Relaxed structures from a DFT study of an O vacancy holding one H in amorphous In-Hf oxide (In:Hf = 5:1)

They can include metastable forms and reference structures, such as a clean host or a free molecule. Learned potentials proposed many of the starting structures, and made any amorphous part.

A periodic cell (HHf10In50O94, charge +1), relaxed in r2SCAN:
155
Lattice="12.5342 0 0 0 12.5342 0 0 0 12.5342" pbc="T T T"
In 2.266 11.303 0.141
O 9.062 0.256 0.152
O 11.731 4.963 0.242
In 11.517 9.267 0.214
O 12.338 11.238 0.211
O 10.381 7.414 0.311
In 8.086 7.736 0.271
O 3.449 9.292 0.389
Hf 5.257 9.993 0.389
In 8.214 10.983 0.512
In 1.58 5.045 0.587
In 5.421 0.694 0.77
O 0.733 8.345 0.773
O 1.333 0.549 1.073
O 8.235 5.787 1.052
O 4.098 11.662 1.177
O 4.157 2.285 1.334
O 5.881 8.147 1.328
O 10.296 3.058 1.489
O 8.483 9.303 1.749
In 8.8 1.587 1.81
O 7.08 0.284 1.916
In 4.188 6.953 1.858
O 0.965 3.345 2.005
O 3.272 4.982 2.027
In 11.135 5.949 1.969
In 5.215 3.907 2.107
O 10.841 0.438 2.245
Hf 12.45 11.824 2.202
O 0.791 6.189 2.33
O 11.589 9.95 2.427
In 2.393 1.73 2.496
O 1.641 10.526 2.516
O 7.352 3.377 2.608
In 11.811 2.28 2.661
Hf 0.87 8.518 2.751
O 5.678 10.453 2.774
O 5.766 5.806 2.907
Hf 8.036 5.307 2.954
O 2.905 8.106 3.033
O 11.392 7.586 3.226
In 3.604 10.983 3.216
In 6.676 8.67 3.306
O 9.977 4.928 3.426
In 9.846 9.112 3.381
O 0.671 0.68 3.57
In 1.791 4.817 3.582
O 3.541 0.478 3.816
O 8.251 7.328 3.758
In 6.959 12 3.82
O 8.47 1.096 3.912
O 2.436 2.971 4.332
O 8.116 10.261 4.299
O 5.118 3.383 4.379
O 11.465 2.274 4.749
In 7.171 2.738 4.809
O 5.408 7.837 4.89
O 0.939 8.404 4.894
O 6.016 0.907 5.026
O 7.312 4.994 4.968
In 5.17 5.496 5.038
O 3.026 5.892 5.124
O 0.237 5.053 5.232
In 11.849 7.077 5.248
In 3.073 8.111 5.171
O 3.723 10.219 5.191
O 11.047 11.826 5.225
Hf 3.952 1.88 5.264
In 10.697 4.099 5.442
O 10.432 9.013 5.38
Hf 0.116 0.541 5.518
In 9.751 0.917 5.489
O 0.952 11.249 5.842
O 8.992 2.879 5.944
O 10.133 6.081 5.919
In 8.119 6.66 5.903
H 6.297 10.945 5.896
O 1.913 1.08 6.31
In 8.838 10.113 6.308
In 1.917 4.589 6.537
In 5.628 9.319 6.487
In 12.04 9.891 6.471
In 2.867 11.545 6.575
O 8.444 12.239 6.843
O 4.291 0.566 6.911
O 3.566 3.263 6.879
O 7.604 8.428 6.868
In 6.373 0.38 7.141
O 6.665 2.547 7.149
O 5.333 5.513 7.149
O 3.784 8.432 7.205
O 11.372 0.988 7.253
O 11.869 7.705 7.257
O 10.624 4.055 7.692
O 8.298 5.787 7.926
O 10.277 10.299 7.865
In 8.505 3.487 8.016
O 1.046 3.437 8.118
O 2.016 5.974 8.117
In 10.481 6.161 8.061
In 2.428 1.821 8.175
O 0.763 9.812 8.174
In 5.282 3.669 8.291
In 4.003 6.605 8.334
O 5.721 10.237 8.41
In 9.905 12.413 8.489
In 11.694 2.518 8.714
O 2.983 11.522 8.7
In 0.769 7.801 8.774
O 9.512 1.884 9.211
In 7.565 7.383 9.151
In 3.836 9.589 9.236
O 6.309 0.168 9.263
O 12.131 6.048 9.344
O 4.024 2.211 9.436
O 8.183 9.379 9.443
O 0.871 1.002 9.474
O 5.437 7.621 9.528
In 0.929 11.375 9.534
O 7.125 3.523 9.703
O 9.795 7.428 9.695
O 2.678 7.93 9.731
In 1.28 4.76 9.844
Hf 10.189 9.492 9.813
O 4.301 4.913 9.852
O 11.336 11.475 9.883
In 4.38 0.182 10.096
Hf 6.837 10.721 10.11
O 8.559 11.94 10.118
O 12.198 3.479 10.525
In 7.699 1.443 10.558
O 11.864 8.493 10.645
O 4.763 10.571 10.848
O 9.835 4.955 10.977
O 1.769 10.195 11.008
O 7.279 6.561 11.143
In 5.155 6.33 11.226
Hf 11.265 6.415 11.177
O 2.857 0.455 11.445
In 4.309 3.228 11.374
O 0.966 6.227 11.44
O 5.693 1.638 11.483
In 1.149 1.688 11.563
O 2.218 3.578 11.59
In 7.734 4.566 11.622
In 10.77 12.241 11.74
In 2.106 8.139 11.75
O 9.847 10.117 11.778
O 7.047 9.363 11.865
O 11.65 1.542 12
O 8.622 2.728 12.035
Hf 10.664 3.34 12.018
O 6.446 11.672 12.152
O 5.658 4.51 12.447
O 3.509 6.614 12.418

A periodic cell (HHf10In50O94, charge +1), relaxed in HSE06:
155
Lattice="12.5342 0 0 0 12.5342 0 0 0 12.5342" pbc="T T T"
In 2.295 11.306 0.109
In 11.542 9.249 0.215
O 12.348 11.22 0.209
O 9.137 0.138 0.293
O 11.727 4.942 0.254
O 10.398 7.396 0.327
In 8.065 7.703 0.293
O 3.442 9.333 0.385
Hf 5.266 10 0.419
In 8.266 10.878 0.444
In 1.538 4.998 0.6
In 5.403 0.705 0.735
O 0.756 8.332 0.776
O 1.36 0.519 1.071
O 8.206 5.775 1.059
O 4.096 11.676 1.177
O 4.148 2.301 1.312
O 5.88 8.174 1.382
O 10.289 3.016 1.489
O 8.51 9.266 1.741
In 8.822 1.55 1.825
In 4.197 6.943 1.851
O 6.989 0.503 1.963
O 0.957 3.318 2.002
O 3.254 4.984 1.987
In 11.146 5.961 1.975
In 5.211 3.899 2.105
Hf 12.484 11.815 2.197
O 10.9 0.442 2.283
O 0.774 6.153 2.336
O 11.593 9.945 2.413
In 2.398 1.727 2.482
O 7.341 3.423 2.647
O 1.649 10.51 2.563
In 11.817 2.273 2.678
Hf 0.886 8.519 2.76
O 5.69 10.492 2.771
O 5.734 5.795 2.908
Hf 8.023 5.333 2.972
O 2.906 8.064 3.026
O 11.405 7.591 3.242
In 3.61 11.018 3.214
In 6.674 8.71 3.337
O 9.975 4.947 3.408
In 9.861 9.115 3.379
O 0.695 0.661 3.589
In 1.814 4.821 3.582
O 3.556 0.496 3.803
O 8.241 7.357 3.769
In 6.966 12.044 3.769
O 8.501 1.086 3.914
O 2.457 2.974 4.289
O 8.108 10.297 4.275
O 5.124 3.392 4.39
O 11.468 2.291 4.758
In 7.172 2.746 4.775
O 5.408 7.862 4.897
O 0.963 8.387 4.89
O 6.042 0.916 5.021
O 7.306 5.036 4.985
In 5.17 5.499 5.041
O 3.03 5.893 5.122
O 0.251 5.057 5.24
In 11.876 7.077 5.249
In 3.094 8.122 5.156
O 3.697 10.233 5.17
O 11.038 11.85 5.249
Hf 3.948 1.894 5.254
In 10.688 4.114 5.424
O 10.429 9.046 5.378
Hf 0.109 0.539 5.523
In 9.75 0.936 5.508
O 8.976 2.9 5.918
O 10.149 6.094 5.907
In 8.144 6.689 5.902
H 6.289 10.929 5.944
O 0.929 11.258 5.934
O 1.919 1.085 6.298
In 8.829 10.147 6.282
In 5.637 9.304 6.524
In 12.009 9.9 6.502
In 1.911 4.623 6.552
In 2.877 11.561 6.554
O 7.625 8.454 6.848
O 8.442 12.256 6.847
O 4.297 0.565 6.884
O 3.531 3.269 6.866
In 6.376 0.409 7.113
O 5.287 5.498 7.143
O 6.652 2.566 7.153
O 3.784 8.431 7.197
O 11.358 1.004 7.264
O 11.881 7.688 7.254
O 10.599 4.072 7.672
O 8.305 5.817 7.919
O 10.246 10.316 7.862
In 8.483 3.513 7.984
O 1.024 3.452 8.118
O 2.021 5.972 8.149
In 10.49 6.165 8.051
In 2.393 1.842 8.155
O 0.655 9.79 8.239
In 5.25 3.669 8.272
In 4.002 6.617 8.333
O 5.722 10.169 8.463
In 9.883 12.417 8.506
In 11.66 2.541 8.69
O 2.978 11.491 8.673
In 0.767 7.787 8.791
O 9.474 1.896 9.149
O 6.286 0.144 9.219
In 7.587 7.389 9.177
In 3.832 9.601 9.265
O 3.997 2.204 9.403
O 12.128 6.044 9.355
O 0.883 0.987 9.461
O 5.466 7.562 9.515
O 8.204 9.39 9.473
In 0.922 11.375 9.528
O 7.126 3.533 9.688
O 9.806 7.416 9.682
O 2.68 7.947 9.735
O 4.304 4.885 9.848
Hf 10.222 9.47 9.795
In 1.255 4.746 9.854
O 11.315 11.488 9.887
In 4.36 0.184 10.05
Hf 6.834 10.727 10.123
O 8.527 12 10.163
In 7.656 1.485 10.476
O 12.159 3.471 10.502
O 11.87 8.461 10.664
O 4.777 10.606 10.86
O 9.825 4.947 11.019
O 1.776 10.201 10.991
In 5.181 6.286 11.2
Hf 11.266 6.397 11.194
O 7.294 6.538 11.153
O 2.858 0.453 11.419
O 5.66 1.607 11.43
In 4.294 3.213 11.354
In 1.153 1.665 11.54
O 0.986 6.199 11.457
O 2.2 3.554 11.574
In 7.742 4.538 11.633
O 9.88 10.081 11.749
In 2.133 8.132 11.764
In 10.786 12.229 11.756
O 7.038 9.331 11.868
O 11.666 1.529 11.983
O 8.627 2.674 11.994
Hf 10.658 3.317 12.024
O 6.476 11.641 12.226
O 5.666 4.469 12.423
O 3.585 6.667 12.399

A periodic cell (Hf10In50O95), relaxed in r2SCAN:
155
Lattice="12.5342 0 0 0 12.5342 0 0 0 12.5342" pbc="T T T"
In 2.288 11.313 0.13
In 8.09 7.705 0.244
In 11.524 9.262 0.199
O 12.32 11.243 0.204
O 9.103 0.193 0.282
O 11.733 4.932 0.252
O 10.414 7.39 0.309
O 3.46 9.295 0.393
Hf 5.274 9.986 0.426
In 1.589 5.024 0.595
In 8.229 10.935 0.563
In 5.467 0.687 0.808
O 0.742 8.346 0.772
O 8.247 5.755 1.038
O 1.337 0.551 1.06
O 4.101 11.677 1.182
O 4.177 2.279 1.338
O 5.904 8.126 1.325
O 10.285 3.011 1.49
O 8.533 9.217 1.7
In 8.813 1.524 1.907
In 4.21 6.947 1.858
O 7.066 0.253 2.012
O 0.98 3.339 1.997
O 3.286 4.981 2.027
In 11.157 5.956 1.967
In 5.224 3.897 2.139
Hf 12.464 11.825 2.192
O 10.866 0.439 2.323
O 0.807 6.185 2.323
O 11.616 9.946 2.422
In 2.408 1.721 2.496
O 1.653 10.528 2.521
O 7.368 3.361 2.631
In 11.829 2.287 2.665
O 5.668 10.41 2.742
Hf 0.886 8.523 2.753
O 5.791 5.806 2.894
Hf 8.054 5.295 2.951
O 2.924 8.105 3.026
O 11.417 7.585 3.235
In 3.617 10.979 3.218
In 6.72 8.666 3.303
O 10.003 4.92 3.41
In 9.885 9.107 3.383
O 0.703 0.677 3.564
In 1.81 4.827 3.589
O 3.537 0.469 3.828
O 8.27 7.298 3.755
In 6.92 11.959 3.941
O 8.465 1.067 3.988
O 8.221 10.22 4.144
O 2.444 2.977 4.318
O 5.105 3.442 4.377
O 11.508 2.292 4.754
In 7.178 2.756 4.836
O 5.427 7.834 4.892
O 0.964 8.397 4.878
O 5.958 1.021 4.993
O 7.325 5.003 4.97
In 5.191 5.522 5.042
O 3.041 5.903 5.128
O 0.26 5.079 5.239
In 3.086 8.118 5.168
O 3.749 10.214 5.194
O 11.093 11.832 5.241
Hf 3.973 1.891 5.265
In 11.855 7.127 5.274
In 10.739 4.124 5.435
O 10.401 9.027 5.412
Hf 0.159 0.546 5.515
In 9.807 0.962 5.516
O 9.027 2.937 5.927
O 10.155 6.092 5.914
In 8.147 6.666 5.902
O 6.575 11.023 5.939
O 0.978 11.252 5.882
O 1.943 1.103 6.298
In 8.701 10.213 6.265
In 1.933 4.599 6.541
In 5.627 9.271 6.541
In 11.953 9.979 6.493
In 2.907 11.555 6.568
O 4.297 0.59 6.935
O 3.587 3.278 6.881
O 7.604 8.389 6.911
O 8.573 12.407 6.898
In 6.399 0.322 7.094
O 6.702 2.543 7.159
O 5.348 5.521 7.159
O 3.761 8.423 7.214
O 11.436 1.009 7.253
O 11.855 7.713 7.285
O 10.668 4.065 7.686
O 8.32 5.767 7.929
O 10.195 10.316 7.853
In 8.534 3.49 8.003
O 1.084 3.443 8.131
O 2.017 5.986 8.121
In 10.495 6.159 8.065
In 2.461 1.82 8.169
O 0.672 9.829 8.201
In 5.304 3.663 8.284
In 4.004 6.601 8.341
O 5.721 10.175 8.476
In 9.938 12.442 8.514
In 11.726 2.533 8.715
O 2.992 11.503 8.697
In 0.762 7.816 8.784
In 7.568 7.395 9.124
O 6.322 0.147 9.248
O 9.562 1.924 9.225
In 3.841 9.59 9.284
O 4.049 2.212 9.441
O 12.148 6.034 9.354
O 0.89 1.006 9.461
O 5.439 7.597 9.538
O 8.194 9.391 9.476
In 0.944 11.388 9.536
O 7.132 3.52 9.703
O 9.798 7.419 9.692
O 2.672 7.932 9.741
Hf 10.205 9.473 9.783
In 1.31 4.761 9.853
O 4.296 4.902 9.853
O 11.345 11.466 9.873
In 4.396 0.181 10.095
Hf 6.85 10.729 10.146
O 8.581 11.996 10.181
In 7.682 1.465 10.511
O 12.235 3.462 10.547
O 11.879 8.469 10.644
O 4.771 10.609 10.88
O 9.85 4.931 10.978
O 1.781 10.193 11.007
O 7.3 6.541 11.122
In 5.173 6.307 11.226
Hf 11.281 6.384 11.184
O 2.844 0.455 11.418
In 4.321 3.208 11.387
O 5.694 1.607 11.493
O 0.979 6.212 11.457
In 1.138 1.691 11.55
O 2.237 3.568 11.601
In 7.751 4.545 11.627
In 10.725 12.218 11.719
In 2.117 8.131 11.764
O 9.849 10.09 11.751
O 7.026 9.345 11.863
O 11.634 1.509 11.979
O 8.628 2.69 12.011
Hf 10.657 3.303 12.024
O 6.48 11.657 12.204
O 5.674 4.494 12.446
O 3.53 6.613 12.416

A periodic cell (Hf10In50O95), relaxed in HSE06:
155
Lattice="12.5342 0 0 0 12.5342 0 0 0 12.5342" pbc="T T T"
In 2.326 11.326 0.1
In 11.546 9.245 0.202
O 12.319 11.224 0.216
O 11.727 4.913 0.269
O 10.432 7.376 0.329
In 8.061 7.681 0.269
O 9.153 0.109 0.351
O 3.45 9.346 0.388
Hf 5.28 9.998 0.443
In 8.272 10.856 0.486
In 1.543 4.979 0.608
In 5.474 0.699 0.789
O 0.762 8.332 0.777
O 8.215 5.749 1.043
O 1.368 0.511 1.066
O 4.114 11.693 1.183
O 4.185 2.281 1.342
O 5.903 8.156 1.367
O 10.272 2.961 1.496
O 8.557 9.196 1.689
In 4.218 6.939 1.847
In 8.852 1.455 1.934
O 7.023 0.377 2.048
O 0.973 3.305 1.989
O 3.267 4.985 1.986
In 11.163 5.969 1.976
In 5.216 3.892 2.144
Hf 12.495 11.808 2.195
O 10.905 0.429 2.347
O 0.788 6.146 2.334
O 11.623 9.935 2.421
In 2.415 1.711 2.486
O 1.658 10.512 2.577
In 11.834 2.274 2.675
O 7.348 3.397 2.669
Hf 0.899 8.521 2.762
O 5.672 10.44 2.76
O 5.759 5.8 2.894
Hf 8.04 5.31 2.963
O 2.927 8.067 3.017
In 3.623 11.004 3.22
O 11.425 7.589 3.254
In 6.717 8.694 3.324
O 9.998 4.935 3.392
In 9.892 9.111 3.385
O 0.712 0.666 3.579
In 1.833 4.828 3.59
O 3.542 0.476 3.827
O 8.257 7.317 3.76
In 6.922 11.98 3.925
O 8.484 1.051 4.004
O 8.223 10.233 4.131
O 2.466 2.976 4.274
O 5.108 3.453 4.39
O 11.502 2.305 4.756
In 7.176 2.764 4.815
O 5.424 7.856 4.892
O 0.992 8.371 4.873
O 5.97 1.033 4.995
O 7.318 5.039 4.981
In 5.191 5.526 5.045
O 3.044 5.901 5.127
O 0.274 5.076 5.248
In 3.107 8.123 5.153
O 3.723 10.225 5.185
Hf 3.971 1.903 5.258
In 11.88 7.126 5.278
O 11.085 11.854 5.267
In 10.73 4.136 5.421
O 10.403 9.053 5.413
Hf 0.151 0.553 5.523
In 9.803 0.977 5.542
O 9.013 2.955 5.909
O 10.169 6.1 5.903
In 8.17 6.686 5.898
O 6.572 11.024 5.934
O 0.955 11.267 5.966
O 1.943 1.112 6.291
In 8.691 10.229 6.251
In 5.638 9.271 6.547
In 11.917 10.003 6.516
In 1.927 4.632 6.56
In 2.908 11.571 6.553
O 4.295 0.588 6.917
O 3.554 3.285 6.87
O 7.613 8.405 6.889
O 8.565 12.415 6.902
In 6.395 0.332 7.072
O 6.692 2.554 7.159
O 5.31 5.505 7.151
O 3.775 8.417 7.202
O 11.421 1.03 7.261
O 11.871 7.682 7.283
O 10.646 4.078 7.671
O 8.328 5.792 7.921
O 10.165 10.334 7.853
In 8.515 3.507 7.981
O 1.066 3.459 8.137
In 10.505 6.16 8.059
In 2.434 1.843 8.154
O 2.027 5.984 8.155
In 5.285 3.662 8.266
In 4.008 6.608 8.335
O 0.548 9.812 8.263
O 5.73 10.144 8.486
In 9.912 12.447 8.528
In 11.697 2.555 8.697
O 2.984 11.467 8.674
In 0.755 7.808 8.8
In 7.589 7.401 9.137
O 6.302 0.135 9.218
O 9.532 1.931 9.179
In 3.855 9.594 9.284
O 0.904 0.992 9.447
O 4.031 2.207 9.414
O 12.146 6.031 9.369
O 5.462 7.56 9.518
O 8.209 9.395 9.495
In 0.936 11.385 9.527
O 7.131 3.527 9.688
O 9.811 7.415 9.677
O 2.667 7.963 9.74
O 4.309 4.882 9.844
Hf 10.231 9.463 9.771
In 1.286 4.753 9.866
O 11.324 11.493 9.879
In 4.383 0.184 10.06
Hf 6.848 10.734 10.144
O 8.547 12.029 10.2
In 7.656 1.49 10.462
O 12.205 3.449 10.531
O 11.881 8.445 10.665
O 4.781 10.627 10.873
O 9.847 4.929 11.015
O 1.764 10.212 11.008
O 7.311 6.529 11.127
In 5.196 6.275 11.197
Hf 11.281 6.375 11.202
O 2.849 0.464 11.398
In 4.317 3.201 11.363
O 5.674 1.588 11.462
In 1.144 1.68 11.521
O 0.999 6.188 11.477
O 2.229 3.551 11.586
In 7.755 4.529 11.628
O 9.881 10.07 11.73
In 10.754 12.214 11.741
In 2.14 8.137 11.773
O 7.023 9.326 11.864
O 11.66 1.504 11.985
O 8.636 2.665 11.969
Hf 10.65 3.286 12.036
O 6.499 11.635 12.247
O 5.678 4.467 12.42
O 3.605 6.681 12.393

A periodic cell (HHf10In50O94, charge -1), relaxed in r2SCAN:
155
Lattice="12.5342 0 0 0 12.5342 0 0 0 12.5342" pbc="T T T"
In 2.206 11.291 0.014
O 3.443 9.382 0.092
O 11.729 4.95 0.308
In 8.098 7.723 0.314
O 12.456 11.173 0.253
O 9.108 0.154 0.404
O 10.35 7.351 0.393
In 11.477 9.221 0.365
Hf 5.269 9.978 0.428
In 8.23 10.884 0.393
In 1.524 5.011 0.634
In 5.215 0.683 0.775
O 0.783 8.343 0.792
O 1.316 0.546 1.15
O 8.198 5.768 1.091
O 3.97 11.591 1.192
O 4.05 2.354 1.316
O 5.868 8.135 1.335
O 10.254 3.052 1.53
In 8.631 1.693 1.781
O 8.494 9.291 1.783
In 4.234 6.855 1.85
O 6.791 0.667 2.047
O 3.241 4.952 2.013
In 11.088 5.961 2.009
O 0.937 3.312 2.062
In 5.223 3.83 2.174
O 10.97 0.411 2.31
Hf 0.003 11.786 2.309
O 0.74 6.156 2.389
O 11.543 9.952 2.457
In 2.38 1.713 2.573
O 1.637 10.434 2.595
In 11.781 2.256 2.661
O 7.376 3.402 2.665
O 5.684 10.456 2.662
Hf 0.895 8.485 2.771
O 5.766 5.74 2.923
Hf 8.03 5.327 3.003
O 2.912 8.021 2.951
In 3.586 11.009 3.23
O 11.351 7.613 3.265
In 6.675 8.713 3.339
O 9.974 4.914 3.462
In 9.82 9.173 3.504
In 1.799 4.773 3.602
O 0.831 0.486 3.741
O 3.698 0.511 3.743
O 8.237 7.334 3.789
In 6.94 12.036 3.753
O 8.552 1.032 3.855
O 8.082 10.303 4.349
O 2.47 2.946 4.373
O 5.153 3.346 4.415
O 11.569 2.198 4.778
In 7.218 2.708 4.847
O 5.391 7.803 4.809
O 0.956 8.374 4.867
O 7.335 4.982 5.012
O 6.109 0.892 5.081
In 5.194 5.473 5.071
O 3.037 5.819 5.098
In 3.088 8.045 5.083
O 3.425 10.199 5.125
O 0.264 4.981 5.25
In 11.913 6.998 5.196
O 11.263 11.712 5.176
Hf 4.012 1.79 5.312
In 9.85 0.825 5.41
H 5.986 10.656 5.437
In 10.746 4.034 5.462
O 10.209 8.991 5.542
Hf 0.201 0.513 5.667
O 9.054 2.826 5.915
O 10.184 6.034 5.911
In 8.186 6.643 5.92
O 2.063 1.004 6.244
In 1.989 4.512 6.544
In 5.547 9.263 6.529
In 8.527 10.135 6.512
In 11.781 9.917 6.603
In 2.977 11.407 6.803
O 8.526 12.363 6.777
O 4.403 0.459 6.885
O 3.601 3.174 6.917
O 7.494 8.285 6.948
O 0.794 11.352 6.855
O 11.981 7.621 7.148
O 3.8 8.234 7.059
In 6.452 0.317 7.185
O 6.712 2.557 7.188
O 5.336 5.457 7.171
O 11.341 1 7.252
O 10.66 4.028 7.696
O 10.088 10.417 7.904
O 6.628 10.663 7.901
In 8.514 3.497 8.003
O 8.374 5.755 7.951
In 10.554 6.128 8.037
O 1.056 3.384 8.115
O 2.084 5.897 8.131
In 2.42 1.744 8.227
In 5.29 3.656 8.328
In 4.07 6.627 8.372
In 9.818 12.477 8.55
In 0.832 7.716 8.682
O 12.396 9.603 8.704
In 11.681 2.513 8.783
O 2.764 12.229 8.837
O 9.489 1.939 9.247
In 7.674 7.406 9.161
In 3.466 9.848 9.233
O 6.318 0.305 9.31
O 12.192 6.06 9.349
In 0.732 11.507 9.28
O 3.998 2.34 9.504
O 5.552 7.693 9.471
O 0.68 1.14 9.606
O 9.936 7.418 9.638
O 8.343 9.372 9.572
O 7.132 3.569 9.744
O 2.66 7.915 9.709
Hf 10.437 9.475 9.82
In 1.302 4.718 9.851
O 4.359 4.996 9.903
Hf 6.937 10.765 9.977
O 11.232 11.633 9.959
In 4.411 0.318 10.161
O 8.493 12.051 10.276
O 4.901 10.676 10.515
In 7.625 1.54 10.566
O 12.105 3.605 10.559
O 1.814 10.332 10.708
O 11.88 8.392 10.935
O 9.781 4.978 11.067
Hf 11.305 6.389 11.202
In 5.205 6.452 11.216
O 7.327 6.596 11.163
In 4.299 3.324 11.438
O 0.978 6.172 11.476
O 2.953 0.558 11.615
O 5.67 1.704 11.552
O 2.182 3.589 11.612
In 1.168 1.679 11.653
In 7.708 4.582 11.678
In 2.051 8.094 11.709
O 9.941 10.136 11.793
O 7.037 9.37 11.869
In 10.828 12.253 11.913
O 11.659 1.59 12.087
O 8.585 2.701 12.108
Hf 10.64 3.363 12.062
O 6.352 11.653 12.32
O 3.547 6.66 12.404
O 5.664 4.57 12.507

A periodic cell (HHf10In50O94, charge -1), relaxed in HSE06:
155
Lattice="12.5342 0 0 0 12.5342 0 0 0 12.5342" pbc="T T T"
O 3.499 9.424 0
O 12.49 11.161 0.234
O 11.713 4.94 0.333
In 11.521 9.215 0.344
In 8.241 10.863 0.33
O 9.115 0.128 0.412
O 10.375 7.353 0.411
In 8.105 7.723 0.356
Hf 5.295 9.952 0.56
In 5.191 0.66 0.735
In 1.47 4.941 0.659
O 0.829 8.344 0.782
O 1.358 0.517 1.135
O 8.189 5.781 1.11
O 3.959 11.574 1.233
O 4.059 2.335 1.321
O 10.243 3.01 1.532
O 5.873 8.132 1.464
In 8.605 1.691 1.752
O 8.525 9.312 1.779
In 4.251 6.811 1.878
O 6.762 0.702 2.019
O 3.212 4.935 1.989
In 11.086 5.974 2.029
O 0.912 3.278 2.066
In 5.221 3.791 2.183
O 11.013 0.367 2.261
Hf 0.05 11.759 2.282
O 0.722 6.124 2.398
O 11.572 9.927 2.438
In 2.379 1.706 2.563
O 1.646 10.405 2.637
In 11.765 2.212 2.657
O 7.373 3.404 2.677
O 5.68 10.473 2.719
Hf 0.905 8.464 2.775
O 5.746 5.684 2.93
O 2.923 7.986 2.94
Hf 8.011 5.332 3.017
O 11.357 7.612 3.298
In 3.569 11.034 3.27
In 6.669 8.735 3.422
O 9.962 4.923 3.455
In 9.834 9.185 3.493
In 1.804 4.764 3.61
O 0.817 0.48 3.733
O 3.686 0.519 3.745
In 6.966 12.063 3.706
O 8.571 1.031 3.822
O 8.228 7.343 3.805
O 2.485 2.938 4.328
O 8.071 10.327 4.343
O 5.16 3.335 4.428
O 11.547 2.205 4.765
In 7.213 2.708 4.838
O 5.386 7.754 4.82
O 0.999 8.31 4.848
O 7.33 4.999 5.025
O 6.136 0.877 5.061
In 5.19 5.456 5.086
O 3.036 5.801 5.098
In 3.115 8.041 5.071
O 3.389 10.194 5.126
In 11.946 6.997 5.218
O 11.231 11.746 5.207
Hf 3.99 1.791 5.31
O 0.276 4.977 5.269
In 9.834 0.842 5.408
H 5.971 10.522 5.437
In 10.741 4.043 5.454
O 10.206 9.047 5.533
Hf 0.19 0.524 5.667
O 9.046 2.841 5.895
O 10.206 6.047 5.912
In 8.209 6.645 5.921
O 2.045 1.029 6.24
In 8.511 10.158 6.498
In 1.988 4.558 6.576
In 5.56 9.203 6.58
In 11.738 9.958 6.634
O 4.403 0.427 6.835
In 2.971 11.384 6.825
O 8.53 12.391 6.775
O 3.571 3.182 6.906
O 7.521 8.28 6.944
O 0.772 11.367 6.855
O 3.817 8.19 7.048
In 6.451 0.332 7.151
O 6.705 2.576 7.17
O 5.295 5.437 7.176
O 11.992 7.642 7.16
O 11.345 1.024 7.265
O 10.649 4.041 7.684
O 8.388 5.759 7.945
O 10.046 10.433 7.921
O 6.678 10.674 7.86
In 8.505 3.508 7.984
In 10.566 6.134 8.037
O 1.044 3.415 8.131
In 2.391 1.782 8.211
O 2.078 5.909 8.175
In 5.284 3.656 8.318
In 4.061 6.623 8.389
In 9.803 12.494 8.556
In 0.797 7.755 8.736
O 12.361 9.637 8.714
In 11.666 2.534 8.783
O 2.727 12.318 8.813
O 9.471 1.953 9.22
In 7.7 7.398 9.174
In 3.393 9.88 9.213
O 6.323 0.345 9.255
In 0.703 11.559 9.263
O 12.189 6.079 9.367
O 5.585 7.643 9.447
O 3.993 2.361 9.481
O 0.657 1.177 9.624
O 9.931 7.422 9.622
O 8.323 9.367 9.617
O 7.136 3.583 9.728
O 2.632 7.941 9.734
Hf 10.423 9.485 9.827
In 1.278 4.722 9.868
O 4.371 4.993 9.91
Hf 6.915 10.788 9.92
O 11.208 11.668 9.971
In 4.404 0.337 10.093
O 4.905 10.744 10.34
O 8.456 12.071 10.275
In 7.61 1.563 10.527
O 12.057 3.645 10.548
O 1.804 10.412 10.662
O 11.869 8.376 10.926
O 9.771 4.989 11.109
In 5.253 6.429 11.193
Hf 11.301 6.376 11.221
O 7.35 6.594 11.181
In 4.304 3.318 11.42
O 5.664 1.686 11.524
O 0.999 6.143 11.511
O 3.002 0.567 11.612
O 2.177 3.567 11.607
In 1.199 1.652 11.653
In 7.711 4.578 11.682
In 2.132 8.03 11.755
O 9.971 10.139 11.795
O 7.006 9.328 11.938
In 10.857 12.263 11.95
O 11.691 1.601 12.084
O 8.581 2.694 12.086
Hf 10.636 3.355 12.071
O 3.657 6.694 12.413
O 6.313 11.597 12.35
O 5.678 4.535 12.491
In 2.259 11.291 12.502
